Relaxed point defects in CaAg8Zn4 (I4/mmm)

Each is one defect in a periodic cell, named by the atoms that it adds and removes. Nearby atoms may have rearranged, and its site needn't be the most stable one. Unless it was free, the lattice is the bulk crystal's, which may come from another functional.

One Ca vacancy (Ag32Ca3Zn16), relaxed in PBEsol:
51
Lattice="0 0 10.323 -9.2245 0 -5.1615 0 -9.2245 5.1615" pbc="T T T"
Ag -7.224 0 -2.595
Zn -6.928 -2.296 -1.289
Ag -6.625 -4.611 0
Ag -4.613 -2.6 0
Ag -5.99 0 0
Ag -3.189 0 0
Zn -6.914 -6.914 1.294
Zn -6.928 -2.296 1.289
Zn -2.31 -2.31 1.294
Ag -4.612 -7.833 2.581
Ag -7.833 -4.612 2.581
Ca -4.612 -4.612 2.581
Ag -1.391 -4.612 2.581
Ag 0 -2.001 2.566
Ag -4.612 -1.391 2.581
Ag -7.224 0 2.595
Ag -2.001 0 2.566
Zn -6.928 -6.928 3.872
Zn -2.31 -6.914 3.867
Zn -6.914 -2.31 3.867
Zn -2.296 -2.296 3.872
Ag -4.613 -6.625 5.162
Ag 0 -6.036 5.162
Ag -6.625 -4.613 5.162
Ag -2.6 -4.611 5.162
Ag 0 -3.235 5.162
Ag -4.611 -2.6 5.162
Ag -6.036 0 5.162
Ag -3.235 0 5.162
Ca 0 0 5.162
Zn -6.928 -6.928 6.451
Zn -2.31 -6.914 6.456
Zn -6.914 -2.31 6.456
Zn -2.296 -2.296 6.451
Ag -4.612 -7.833 7.742
Ag 0 -7.224 7.728
Ag -7.833 -4.612 7.742
Ca -4.612 -4.612 7.742
Ag -1.391 -4.612 7.742
Ag -4.612 -1.391 7.742
Ag 0 -2.001 7.757
Ag -2.001 0 7.757
Zn -6.914 -6.914 9.029
Zn -2.296 -6.928 9.034
Zn -2.31 -2.31 9.029
Ag -4.611 -6.625 10.323
Ag 0 -5.99 10.323
Ag -2.6 -4.613 10.323
Ag 0 -3.189 10.323
Zn -2.296 -6.928 11.612
Ag 0 -7.224 12.918
